Relaxed structures from a DFT study of these cases:
- the reaction O-H* + butanal → O-(butanal·H)* on amorphous TiO2 with 4.1 OH per nm²
- the reaction butanal → C4H7O* + H* (as an enolate) on amorphous TiO2 with 4.1 OH per nm²
- the reaction butanal → butanal* (bound by its C and its O) on amorphous TiO2 with 4.1 OH per nm²
- butanal adsorbed on amorphous TiO2 with 4.1 OH per nm²

They can include metastable forms and reference structures, such as a clean host or a free molecule. Learned potentials proposed many of the starting structures, and made any amorphous part.

A slab (C4H14O76Ti36), relaxed in r2SCAN+rVV10 with the first 47 atoms held:
130
Lattice="13 0 0 -6.5 11.2583 0 0 0 32.5" pbc="T T F"
O 7.145 3.862 6
O -3.152 5.491 6.403
O 4.19 3.112 6.476
O 3.922 0.177 6.751
Ti 8.773 4.061 6.781
O -2.293 8.465 6.923
O 9.6 2.466 7.042
Ti 5.65 3.967 7.07
Ti -2.344 6.75 7.476
Ti 3.905 1.723 7.724
O 5.365 5.664 7.66
Ti -2.189 10.043 7.885
O -0.652 6.258 7.987
Ti 9.406 1.253 8.396
O 8.118 4.448 8.43
O 4.618 8.38 8.356
O 4.009 11.092 8.418
O 5.609 2.754 8.466
O 7.615 0.843 8.588
O 2.293 1.978 8.579
O -0.467 9.516 8.633
O -3.709 9.711 8.83
Ti 5.281 6.845 9.042
O 4.681 0.531 9.054
O -3.212 6.684 9.059
O 7.301 7.459 9.077
O 1.489 4.777 9.332
O 6.505 10.214 9.358
Ti 4.756 9.804 9.48
Ti 6.247 1.338 9.596
Ti 8.244 5.801 9.605
Ti 0.101 5.889 9.558
Ti -5.105 9.102 9.731
O 9.809 2.031 9.945
O 3.756 6.204 9.909
Ti 1.299 1.832 10.098
Ti 0.307 9.35 10.187
O 2.165 9.78 10.227
O -0.526 1.768 10.281
O 6.402 5.481 10.282
O 0.693 7.411 10.531
Ti 2.87 4.807 10.566
O -1.097 5.112 10.661
O 4.293 3.589 10.766
O 5.373 8.192 10.752
O -0.17 11.157 10.923
O 1.778 0.325 10.963
O 6.778 2.57 11.082
Ti 10.988 1.424 11.195
O 8.897 5.03 11.152
O 1.804 3.083 11.342
O -1.383 8.981 11.276
O 4.394 10.725 11.273
Ti 5.808 4.256 11.443
O -4.406 8.754 11.43
Ti -2.457 4.952 11.833
Ti 2.67 10.118 11.951
O 10.698 3.057 12.149
O 1.964 5.511 12.102
O 8.781 0.711 12.157
Ti 1.5 7.3 12.294
Ti -2.842 8.579 12.315
O 4.684 5.594 12.367
Ti 5.069 7.509 12.36
O 3.129 8.127 12.37
O 0.945 9.333 12.415
O -2.467 6.764 12.512
Ti 2.166 0.106 12.732
Ti 7.446 1.805 12.674
Ti -0.741 10.364 12.673
O -2.703 10.593 12.745
O 6.795 7.002 12.993
O 11.931 1.198 13.082
Ti 1.877 3.416 13.208
O 6.313 3.899 13.325
O 5.459 9.007 13.445
O 6.264 0.714 13.484
O 2.197 1.672 13.587
O -5.582 10.372 13.618
O -2.211 4.759 13.792
O 0.458 6.879 13.82
Ti -1.452 3.014 13.875
H 0.195 5.947 13.898
Ti 5.418 10.823 13.913
O 0.273 3.687 13.958
O -3.793 8.204 14.038
Ti 7.321 8.394 13.986
O -1.121 9.117 13.977
O 3.493 10.514 14.029
O 8.354 2.585 14.129
Ti 4.786 4.958 14.19
O 3.228 4.083 14.253
Ti -2.982 6.443 14.405
O 4.411 6.709 14.672
H 7.073 0.356 15.044
O 8.47 5.612 14.982
Ti 7.472 4.139 15.052
O 1.391 8.923 15.313
O 10.782 2.406 15.359
Ti -0.358 8.223 15.423
O 7.854 0.348 15.627
O -1.781 6.919 15.562
Ti 2.697 10.068 15.631
O 5.853 4.629 15.696
H 2.282 6.395 15.726
O 6.75 8.196 15.695
O 5.793 11.125 15.667
Ti 9.058 1.874 15.798
Ti 5.051 7.611 16.134
H 6.317 10.44 16.109
O 8.186 3.215 16.539
C 1.596 6.093 16.534
O 3.944 8.975 16.457
O 0.539 6.693 16.678
H 10.813 0.349 16.837
O 9.841 0.365 16.826
H 2.424 4.197 16.75
O -0.883 9.221 16.833
H -0.689 4.378 16.885
H 0.225 2.869 17.006
H -1.705 9.055 17.304
C 2.009 4.974 17.407
H 5.453 5.669 17.411
C -0.176 3.709 17.579
O 5.033 6.528 17.582
H 2.887 5.358 17.951
H -0.928 3.315 18.265
C 0.929 4.438 18.335
H 0.506 5.266 18.908
H 1.398 3.764 19.055
